Relaxed structures from a DFT study of La on Al's site in a stack of amorphous Al2O3 between W(110) electrodes with 6.2 more O per nm²

They can include metastable forms and reference structures, such as a clean host or a free molecule. Learned potentials proposed many of the starting structures, and made any amorphous part.

A periodic cell (Al65LaO113W80), relaxed in r2SCAN:
259
Lattice="10.3903 0 0 -0.9665 10.9352 0 0.2203 -0.4904 27.9733" pbc="T T T"
W 0.56 2.858 0.041
W 5.219 6.953 0.032
W 5.061 9.603 0.005
W 3.169 2.225 0.119
W 5.678 4.16 0.082
W 2.677 7.641 0.065
W 6.569 7.995 2.132
W 8.981 10.066 2.123
W 4.634 0.48 2.189
W 1.985 1.169 2.218
W 9.682 1.882 2.176
W 7.062 2.521 2.206
W 4.366 3.229 2.227
W 1.707 3.936 2.179
W 9.441 4.609 2.154
W 6.799 5.256 2.182
W 4.13 5.953 2.243
W 1.469 6.656 2.187
W 9.23 7.335 2.164
W 3.893 8.688 2.242
W 1.241 9.387 2.166
W 6.303 10.716 2.15
W 0.742 0.148 4.415
W 8.493 0.823 4.417
W 5.82 1.517 4.446
W 3.164 2.188 4.45
W 0.502 2.878 4.431
W 8.239 3.572 4.437
W 2.924 4.926 4.447
W 0.259 5.611 4.428
W 8.008 6.29 4.403
W 5.35 6.97 4.441
W 2.669 7.671 4.445
W 0.018 8.357 4.409
W 7.762 9.03 4.384
W 5.106 9.714 4.41
W 5.596 4.243 4.454
W 2.435 10.4 4.457
W 9.231 7.323 6.625
W 6.569 8.01 6.598
W 6.314 10.763 6.623
W 4.643 0.482 6.713
W 1.964 1.161 6.726
W 9.696 1.869 6.68
W 7.058 2.546 6.665
W 4.371 3.232 6.691
W 1.705 3.908 6.682
W 9.465 4.595 6.699
W 6.818 5.265 6.704
W 4.135 5.965 6.691
W 1.476 6.626 6.656
W 3.878 8.703 6.677
W 1.229 9.411 6.666
W 8.969 10.085 6.651
W 7.814 9.05 8.741
W 3.203 2.192 8.816
W 5.654 4.197 8.836
W 5.413 7.104 8.827
W 2.623 7.757 8.796
W 0.007 8.262 8.758
W 5.27 9.684 8.795
W 8.457 0.928 8.882
W 5.777 1.541 8.891
W 2.733 4.819 8.879
W 7.973 6.374 8.868
W 0.721 0.154 9.012
W 0.478 2.773 8.999
W 8.231 3.579 8.986
W 0.167 5.699 8.966
W 2.404 10.322 9.077
O 3.748 6.626 10.039
O 6.797 0.398 10.218
O 2.179 3.222 10.223
O 9.312 9.392 10.193
O 9.803 4.02 10.328
O 4.24 1.181 10.441
O 10.025 1.283 10.437
O 6.598 6.302 10.371
O 2.015 -0.169 10.53
O 7.046 3.689 10.542
O 1.471 5.486 10.586
O 2.65 8.884 10.799
Al 4.328 8.246 11.051
La 3.789 4.785 11.629
Al 0.51 4.363 11.702
Al 6.869 -0.066 11.91
Al 8.748 9.544 11.895
Al 1.223 9.593 11.892
O 8.164 7.935 12.146
O 8.571 -0.116 12.182
Al 4.071 1.104 12.244
Al 6.77 6.746 12.199
O 4.959 6.966 12.228
O 5.173 9.329 12.209
Al 9.795 1.364 12.362
Al 7.321 3.854 12.391
O 0.716 2.773 12.545
O 0.677 7.971 12.505
O 5.559 3.923 12.576
O 7.992 5.505 12.605
O 8.383 2.469 12.722
O -0.335 10.384 12.763
O 5.746 0.867 12.933
O 0.243 5.575 12.927
Al 9.387 6.798 12.87
O 2.367 10.554 12.924
O 3.461 2.574 13.101
Al 1.705 6.817 13.427
O 2.749 5.4 13.523
Al 4.981 8.194 13.661
O 3.171 8.101 13.847
Al 1.839 2.601 13.899
O 6.425 7.213 14.139
O 9.823 1.108 14.23
Al 5.095 3.39 14.205
O 6.936 3.603 14.413
Al 8.376 2.137 14.543
Al 2.448 9.584 14.451
O 9.234 7.453 14.56
Al 5.766 0.334 14.678
Al 0.682 -0.087 14.771
O 5.368 9.559 14.826
O 2.026 1.136 14.883
O 0.821 9.327 15.013
O 4.879 1.902 15.207
O 1.458 6.659 15.244
O 1.52 3.709 15.261
Al 2.55 5.179 15.341
O 4.253 4.463 15.392
Al 7.668 7.332 15.353
O 7.178 1.121 15.479
O 9.033 3.412 15.624
O 3.288 10.592 15.614
Al 0.212 7.791 15.67
Al 7.594 4.376 15.861
Al 3.342 1.133 16.096
O 7.956 5.968 16.416
Al 0.166 3.581 16.451
O 7.334 8.676 16.467
Al 5.647 9.157 16.546
O -0.803 10.551 16.48
Al 6.133 2.003 16.735
O 6.317 3.743 16.847
O 4.474 8.037 17.149
Al 4.639 4.275 17.152
O 2.853 5.269 17.235
O 9.766 7.834 17.238
O 0.164 5.119 17.306
Al 8.724 9.303 17.398
O 0.263 2.316 17.542
O 4.372 2.262 17.49
O 2.428 0.663 17.577
O 5.354 10.235 17.943
Al 0.542 0.698 17.964
Al 9.117 6.132 18.001
O 7.128 1.708 18.124
Al 3.749 6.724 18.07
O 5.201 5.629 18.206
O 2.411 8.281 18.407
O 8.248 10.55 18.519
Al 1.469 5.269 18.598
Al 3.887 9.332 18.617
O 8.206 4.578 18.719
Al 3.535 1.295 18.771
Al 7.635 0.237 18.96
O 7.833 6.959 19.133
Al 7.693 2.972 19.247
Al 6.631 5.411 19.285
O 0.227 6.437 19.333
Al 1.001 8.074 19.459
O 4.184 -0.127 19.637
O 2.921 6.059 19.553
O -0.056 9.38 19.677
O 0.982 1.077 19.776
O 6.074 3.617 19.764
O 0.944 4.104 19.845
O 4.582 8.282 19.938
O 3.328 2.568 19.954
O 8.48 1.681 20.116
Al 1.577 2.596 20.397
O 6.183 10.557 20.63
Al 3.364 7.215 20.795
Al 0.89 -0.321 20.87
Al -0.168 5.235 20.872
Al 7.867 7.153 20.909
Al 4.826 3.176 20.96
O 6.481 6.005 21.02
O 1.801 7.996 21.101
Al 5.516 9.045 21.294
Al 4.023 0.059 21.456
Al 8.339 0.671 21.511
O 9.036 4.114 21.465
O 9.462 6.818 21.562
O 3.935 4.531 21.792
O 9.814 -0.271 21.897
O 4.839 1.603 21.881
O 7.17 8.486 21.887
O 2.278 0.168 21.954
O 1.151 5.574 22.058
O 1.663 2.758 22.17
O 4.018 9.656 22.155
O 4.363 7.135 22.267
O 6.172 3.747 22.358
Al 5.387 5.533 22.391
Al 0.721 7.328 22.385
Al 2.323 4.38 22.509
Al 7.925 3.498 22.566
O 7.61 1.723 22.716
Al 8.484 9.158 23.117
O -0.104 8.684 23.205
Al 5.895 2.038 23.287
Al 1.531 1.329 23.392
Al 3.629 8.417 23.503
O 2.156 7.265 23.75
O 5.911 5.849 24.075
O 0.018 2.15 24.21
O 7.583 10.424 24.169
O 5.71 0.505 24.26
O 3.087 1.646 24.278
O 8.037 3.818 24.325
O 2.571 4.534 24.251
O 8.137 7.79 24.349
O 5.289 8.647 24.37
O 2.551 9.667 24.401
O 0.952 -0.067 24.468
O 5.279 3.136 24.647
O -0.1 5.34 24.667
Al 0.796 9.255 24.742
Al 5.944 10.278 24.826
Al 4.072 0.31 24.904
Al 9.718 3.627 24.925
Al 1.588 6.018 24.914
Al 6.498 7.329 24.9
Al 3.537 3.237 24.992
Al 9.764 0.575 25.092
Al 6.495 4.48 25.204
Al 9.208 6.702 25.354
O 0.389 7.605 25.576
O 7.664 5.835 25.867
O 8.676 1.575 26.185
O 5.134 4.878 26.544
O 6.881 -0.351 26.602
O 4.264 0.495 26.649
O 2.752 3.013 26.558
O 2.174 5.748 26.596
O 6.342 7.92 26.634
O 1.048 9.672 26.63
O 8.782 10.193 26.553
O 10.191 3.603 26.673
W 0.236 7.86 27.724
W 8.363 2.933 27.837
W 8.635 0.354 27.865
W 3.219 4.474 27.931
W 8.22 5.77 27.889
W 8.111 8.425 27.919
W 0.885 -0.231 27.962
W 5.952 1.004 27.954
W 0.407 5.238 27.969
W 2.658 9.769 27.953

A periodic cell (Al65LaO113W80), relaxed in r2SCAN:
259
Lattice="10.3903 0 0 -0.9665 10.9352 0 0.2203 -0.4904 27.9733" pbc="T T T"
W 0.565 2.881 0.018
W 5.217 6.975 0.019
W 3.173 2.247 0.113
W 5.677 4.181 0.066
W 2.677 7.669 0.051
W 9.437 4.635 2.133
W 9.225 7.362 2.148
W 6.56 8.023 2.123
W 8.975 10.091 2.115
W 6.295 10.741 2.133
W 4.627 0.5 2.18
W 1.979 1.192 2.204
W 9.673 1.901 2.159
W 7.057 2.546 2.19
W 4.361 3.252 2.214
W 1.7 3.958 2.16
W 6.794 5.281 2.164
W 4.126 5.98 2.226
W 1.465 6.684 2.169
W 3.888 8.713 2.232
W 1.237 9.411 2.156
W 0.743 0.173 4.41
W 8.492 0.856 4.399
W 5.815 1.539 4.432
W 3.158 2.209 4.43
W 0.5 2.911 4.41
W 8.231 3.598 4.409
W 5.592 4.27 4.433
W 2.921 4.957 4.424
W 0.254 5.648 4.398
W 8.004 6.327 4.38
W 5.35 7 4.418
W 2.666 7.705 4.433
W 0.012 8.395 4.395
W 7.755 9.067 4.37
W 5.091 9.747 4.412
W 2.426 10.43 4.455
W 7.057 2.564 6.641
W 1.673 3.922 6.619
W 4.119 6.001 6.643
W 1.469 6.666 6.623
W 9.219 7.369 6.592
W 6.545 8.046 6.585
W 8.963 10.127 6.647
W 6.299 10.793 6.611
W 4.608 0.54 6.726
W 1.958 1.197 6.74
W 9.675 1.897 6.662
W 4.361 3.237 6.662
W 9.448 4.636 6.66
W 6.806 5.3 6.678
W 3.87 8.733 6.673
W 1.243 9.436 6.693
W 2.815 4.863 8.749
W -0.052 8.335 8.739
W 7.8 9.122 8.718
W 5.622 4.211 8.752
W 8.001 6.454 8.844
W 5.4 7.174 8.833
W 5.259 9.788 8.77
W 8.461 0.986 8.886
W 5.75 1.568 8.892
W 3.129 2.273 8.864
W 0.172 5.749 8.866
W 2.588 7.737 8.883
W 0.736 0.229 9.03
W 0.48 2.855 8.995
W 8.2 3.678 8.95
W 2.398 10.315 9.108
O 4.569 5.529 9.808
O 1.951 6.123 10.086
O 6.788 0.474 10.244
O 9.288 9.456 10.185
O 9.858 4.152 10.297
O 9.996 1.35 10.443
O 6.815 6.651 10.391
O 4.203 1.259 10.469
O 1.941 3.511 10.486
O 7.057 3.82 10.533
O 2.012 -0.175 10.56
O 2.682 8.881 10.834
Al 4.399 8.326 11.007
Al 0.56 4.065 11.676
La 3.747 4.701 11.724
Al 6.881 -0.03 11.915
Al 8.769 9.524 11.898
Al 1.232 9.587 11.916
O 8.577 -0.147 12.175
Al 6.828 6.787 12.205
O 4.94 6.97 12.153
O 8.274 7.919 12.209
O 5.235 9.338 12.204
Al 4.066 1.101 12.264
Al 9.769 1.279 12.415
Al 7.328 3.849 12.373
O 0.728 7.952 12.54
O 5.562 3.827 12.599
O 0.432 5.511 12.646
O 8.032 5.485 12.606
O 8.364 2.434 12.735
O 0.672 2.608 12.661
Al 9.495 6.712 12.809
O -0.336 10.379 12.78
O 5.736 0.848 12.957
O 2.366 10.549 12.953
O 3.423 2.538 13.139
Al 1.817 6.846 13.447
O 2.865 5.452 13.612
Al 4.986 8.187 13.63
O 3.189 8.118 13.863
Al 1.84 2.523 13.971
O 6.438 7.203 14.084
O 9.756 1.017 14.285
Al 5.137 3.363 14.26
O 6.953 3.595 14.451
O 9.288 7.288 14.543
Al 2.432 9.58 14.479
Al 8.357 2.112 14.569
Al 5.76 0.301 14.697
Al 0.657 -0.131 14.812
O 5.369 9.53 14.824
O 2.011 1.077 14.949
O 0.802 9.283 15.022
O 4.87 1.864 15.229
O 1.472 6.623 15.242
O 1.527 3.69 15.272
Al 7.694 7.276 15.306
O 4.27 4.412 15.44
Al 2.575 5.154 15.377
O 7.164 1.093 15.504
O 3.29 10.555 15.649
O 9.045 3.373 15.651
Al 0.213 7.73 15.667
Al 7.607 4.336 15.914
Al 3.349 1.093 16.142
O 7.937 5.945 16.425
O 7.358 8.636 16.417
Al 0.178 3.548 16.476
Al 5.665 9.113 16.537
O -0.792 10.509 16.521
Al 6.13 1.956 16.768
O 6.322 3.694 16.881
O 4.496 7.993 17.147
Al 4.65 4.234 17.192
O 9.764 7.793 17.231
O 0.167 5.093 17.312
O 2.856 5.245 17.257
Al 8.718 9.257 17.404
O 4.373 2.217 17.515
O 2.438 0.612 17.615
O 0.297 2.274 17.551
O 5.366 10.197 17.936
Al 0.559 0.653 17.992
Al 9.119 6.109 18.003
Al 3.763 6.7 18.084
O 7.129 1.67 18.153
O 5.206 5.596 18.229
O 2.425 8.262 18.401
O 8.233 10.487 18.537
Al 1.473 5.255 18.608
Al 3.898 9.31 18.618
O 8.209 4.547 18.71
Al 3.536 1.264 18.803
Al 7.636 0.197 18.976
O 7.84 6.933 19.136
Al 7.702 2.943 19.264
Al 6.642 5.384 19.296
O 0.233 6.426 19.333
Al 1.014 8.062 19.456
O 2.923 6.044 19.564
O 4.203 -0.152 19.653
O -0.033 9.379 19.665
O 0.982 1.06 19.794
O 6.083 3.592 19.776
O 0.941 4.09 19.848
O 4.589 8.26 19.938
O 3.328 2.555 19.963
O 8.5 1.653 20.125
Al 1.576 2.583 20.403
O 6.176 10.538 20.646
Al 3.368 7.201 20.803
Al 0.9 -0.343 20.883
Al -0.166 5.227 20.875
Al 7.871 7.137 20.914
Al 4.828 3.165 20.971
O 6.489 5.987 21.024
O 1.806 7.986 21.099
Al 5.514 9.018 21.306
O 9.023 4.109 21.447
Al 4.031 0.044 21.47
Al 8.34 0.652 21.524
O 9.468 6.81 21.562
O 3.937 4.527 21.792
O 9.816 -0.293 21.896
O 4.841 1.592 21.888
O 7.174 8.469 21.887
O 2.286 0.159 21.961
O 1.154 5.565 22.056
O 1.666 2.753 22.172
O 4.019 9.64 22.161
O 4.378 7.132 22.265
O 6.168 3.738 22.362
Al 5.391 5.525 22.395
Al 0.726 7.321 22.385
Al 2.326 4.374 22.511
Al 7.923 3.494 22.562
O 7.611 1.72 22.717
Al 8.488 9.153 23.116
O -0.097 8.683 23.196
Al 5.897 2.033 23.293
Al 1.532 1.33 23.393
Al 3.632 8.411 23.51
O 2.165 7.257 23.739
O 5.913 5.845 24.073
O 0.017 2.156 24.201
O 7.58 10.425 24.158
O 5.709 0.498 24.256
O 3.086 1.646 24.28
O 8.04 3.827 24.316
O 2.572 4.533 24.251
O 8.144 7.795 24.346
O 5.293 8.642 24.368
O 2.551 9.664 24.401
O 0.943 -0.065 24.457
O 5.278 3.132 24.651
O -0.098 5.351 24.657
Al 0.793 9.263 24.74
Al 5.945 10.274 24.824
Al 4.071 0.309 24.901
Al 9.72 3.636 24.912
Al 1.59 6.022 24.91
Al 6.508 7.323 24.9
Al 3.535 3.237 24.997
Al 9.757 0.583 25.083
Al 6.497 4.479 25.209
Al 9.215 6.712 25.359
O 0.397 7.616 25.569
O 7.657 5.852 25.856
O 8.669 1.59 26.166
O 5.116 4.896 26.533
O 8.778 10.21 26.543
O 6.878 -0.335 26.595
O 4.265 0.514 26.642
O 2.727 3.022 26.554
O 2.177 5.765 26.589
O 6.347 7.942 26.625
O 1.043 9.697 26.619
O 10.186 3.622 26.657
W 0.238 7.88 27.725
W 8.363 2.954 27.816
W 8.642 0.38 27.858
W 5.951 1.027 27.94
W 3.221 4.497 27.918
W 8.212 5.796 27.879
W 8.109 8.448 27.908
W 2.653 9.794 27.944
W 0.882 -0.207 27.951
W 0.398 5.26 27.955
W 5.275 9.132 27.965

A periodic cell (Al65LaO113W80), relaxed in r2SCAN:
259
Lattice="10.3903 0 0 -0.9665 10.9352 0 0.2203 -0.4904 27.9733" pbc="T T T"
W 0.571 2.873 0.022
W 5.234 6.98 0.023
W 5.066 9.621 -0.003
W 3.184 2.241 0.115
W 5.682 4.182 0.074
W 2.688 7.657 0.052
W 9.453 4.631 2.139
W 6.579 8.021 2.127
W 8.991 10.091 2.114
W 6.315 10.736 2.142
W 4.645 0.501 2.187
W 1.998 1.194 2.212
W 9.691 1.9 2.167
W 7.069 2.545 2.196
W 4.384 3.248 2.215
W 1.72 3.961 2.158
W 6.813 5.28 2.165
W 4.142 5.978 2.233
W 1.48 6.687 2.168
W 9.242 7.364 2.153
W 3.906 8.714 2.236
W 1.253 9.416 2.163
W 0.753 0.178 4.426
W 8.499 0.84 4.401
W 5.834 1.527 4.436
W 3.177 2.214 4.441
W 0.514 2.913 4.41
W 8.251 3.591 4.424
W 5.609 4.267 4.445
W 2.947 4.963 4.41
W 0.275 5.645 4.399
W 8.018 6.32 4.38
W 5.373 6.997 4.423
W 2.681 7.709 4.433
W 0.031 8.389 4.401
W 7.776 9.06 4.38
W 5.112 9.742 4.416
W 2.445 10.428 4.462
W 4.416 3.249 6.646
W 1.741 3.942 6.627
W 4.17 5.989 6.649
W 1.497 6.664 6.627
W 9.254 7.354 6.615
W 6.591 8.032 6.584
W 6.336 10.786 6.637
W 4.645 0.526 6.749
W 1.999 1.18 6.722
W 9.697 1.884 6.657
W 7.069 2.559 6.655
W 9.466 4.662 6.652
W 6.846 5.292 6.696
W 3.901 8.73 6.673
W 1.246 9.447 6.695
W 8.998 10.12 6.68
W 0.483 2.943 8.656
W 7.831 9.023 8.741
W 5.658 4.171 8.849
W 2.955 4.846 8.789
W 5.443 7.11 8.807
W 2.641 7.752 8.791
W 0.022 8.243 8.77
W 5.283 9.689 8.814
W 5.76 1.535 8.931
W 3.166 2.251 8.895
W 8.23 3.515 8.934
W 0.3 5.689 8.925
W 8.003 6.383 8.868
W 8.475 0.898 8.971
W 2.432 10.27 9.117
W 0.739 0.273 9.157
O 3.771 6.585 10
O 1.571 1.989 10.053
O 9.808 4.002 10.223
O 9.311 9.377 10.157
O 6.806 0.392 10.279
O 6.619 6.282 10.348
O 4.224 1.202 10.471
O 7.075 3.682 10.529
O 1.671 5.023 10.537
O 9.724 0.862 10.637
O 1.072 10.579 10.559
O 2.67 8.79 10.825
Al 4.353 8.217 11.037
Al 0.464 4.239 11.656
La 3.85 4.806 11.69
Al 1.23 9.508 11.95
Al 8.7 9.572 11.87
Al 6.83 -0.1 11.973
O 8.209 7.906 12.095
Al 6.808 6.746 12.185
O 4.987 6.932 12.214
O 5.117 9.296 12.223
Al 4.033 1.075 12.273
Al 9.722 1.27 12.435
Al 7.312 3.81 12.387
O 0.658 2.693 12.535
O 0.69 7.903 12.537
O 7.494 10.679 12.471
O 5.549 3.739 12.554
O 7.984 5.468 12.592
O 8.337 2.41 12.763
O 0.262 5.52 12.822
Al 9.419 6.768 12.835
O -0.36 10.325 12.796
O 5.695 0.829 12.971
O 2.36 10.499 12.958
O 3.389 2.542 13.095
Al 1.717 6.765 13.453
O 2.758 5.362 13.553
Al 4.978 8.169 13.665
Al 1.777 2.541 13.901
O 3.174 8.046 13.881
O 6.443 7.208 14.113
Al 5.094 3.341 14.226
O 9.832 1.102 14.29
O 6.91 3.621 14.429
O 9.242 7.388 14.543
Al 2.455 9.535 14.489
Al 8.36 2.106 14.581
Al 5.747 0.3 14.705
Al 0.674 -0.14 14.78
O 5.345 9.526 14.842
O 2.014 1.086 14.891
O 0.822 9.274 15.03
O 4.853 1.866 15.225
O 1.49 3.662 15.265
O 1.435 6.594 15.252
Al 7.675 7.309 15.339
O 4.242 4.418 15.406
Al 2.536 5.12 15.357
O 7.154 1.101 15.502
O 9.006 3.394 15.645
Al 0.201 7.74 15.671
O 3.276 10.556 15.655
Al 7.571 4.362 15.881
Al 3.321 1.102 16.105
O 7.938 5.955 16.423
Al 0.142 3.547 16.467
O 7.336 8.65 16.457
O -0.801 10.509 16.494
Al 5.647 9.123 16.554
Al 6.113 1.976 16.759
O 6.305 3.714 16.868
Al 4.626 4.242 17.169
O 2.843 5.233 17.246
O 9.756 7.798 17.236
O 4.472 8.006 17.154
O 0.152 5.09 17.314
Al 8.718 9.269 17.405
O 4.36 2.244 17.508
O 2.409 0.652 17.589
O 0.221 2.282 17.557
O 5.354 10.204 17.948
Al 0.526 0.667 17.973
Al 9.106 6.109 18.003
O 7.112 1.681 18.144
Al 3.743 6.698 18.073
O 5.19 5.602 18.215
O 2.404 8.265 18.402
O 8.237 10.519 18.524
Al 1.459 5.249 18.602
Al 3.879 9.313 18.617
O 8.197 4.559 18.72
Al 3.518 1.278 18.782
Al 7.628 0.211 18.968
O 7.827 6.943 19.134
Al 7.689 2.952 19.253
Al 6.624 5.392 19.289
O 0.22 6.421 19.335
Al 0.996 8.059 19.456
O 4.177 -0.143 19.639
O 2.911 6.045 19.556
O -0.06 9.366 19.675
O 0.977 1.06 19.783
O 6.072 3.601 19.773
O 0.935 4.088 19.849
O 4.575 8.267 19.939
O 3.318 2.555 19.961
O 8.484 1.665 20.121
Al 1.567 2.58 20.402
O 6.175 10.544 20.639
Al 3.358 7.202 20.797
Al 0.889 -0.339 20.874
Al -0.172 5.228 20.874
Al 7.862 7.141 20.91
Al 4.817 3.166 20.962
O 6.477 5.993 21.021
O 1.796 7.987 21.098
Al 5.508 9.028 21.298
Al 4.021 0.05 21.458
Al 8.334 0.66 21.517
O 9.029 4.109 21.464
O 9.458 6.811 21.564
O 3.931 4.526 21.79
O 9.809 -0.284 21.896
O 4.834 1.595 21.884
O 7.166 8.473 21.886
O 2.276 0.16 21.956
O 1.148 5.568 22.057
O 1.66 2.752 22.172
O 4.012 9.648 22.156
O 4.364 7.131 22.265
O 6.165 3.741 22.364
Al 5.384 5.527 22.391
Al 0.717 7.322 22.383
Al 2.319 4.374 22.507
Al 7.918 3.494 22.565
O 7.606 1.72 22.718
Al 8.482 9.155 23.112
O -0.104 8.683 23.198
Al 5.89 2.036 23.29
Al 1.53 1.327 23.39
Al 3.627 8.415 23.503
O 2.157 7.262 23.743
O 5.914 5.851 24.068
O 0.016 2.153 24.202
O 2.568 4.531 24.248
O 7.58 10.425 24.163
O 5.707 0.503 24.258
O 3.083 1.645 24.28
O 8.036 3.823 24.322
O 8.139 7.795 24.346
O 5.288 8.648 24.366
O 2.549 9.666 24.4
O 0.947 -0.066 24.461
O 5.275 3.136 24.653
O -0.1 5.348 24.662
Al 0.794 9.26 24.736
Al 5.943 10.279 24.824
Al 4.07 0.309 24.903
Al 9.719 3.632 24.916
Al 1.591 6.019 24.908
Al 6.501 7.331 24.896
Al 3.531 3.235 24.994
Al 9.76 0.581 25.083
Al 6.495 4.487 25.199
Al 9.211 6.711 25.352
O 0.393 7.613 25.571
O 7.665 5.846 25.864
O 8.678 1.591 26.173
O 5.145 4.9 26.534
O 8.786 10.207 26.545
O 6.891 -0.336 26.596
O 4.27 0.511 26.644
O 2.735 3.021 26.56
O 2.184 5.762 26.588
O 6.345 7.935 26.626
O 1.05 9.684 26.625
O 10.198 3.617 26.66
W 0.244 7.88 27.717
W 8.377 2.953 27.827
W 8.65 0.378 27.859
W 5.964 1.019 27.95
W 3.232 4.49 27.924
W 8.233 5.785 27.885
W 8.122 8.448 27.91
W 2.665 9.784 27.948
W 0.89 -0.215 27.956
W 0.412 5.259 27.957
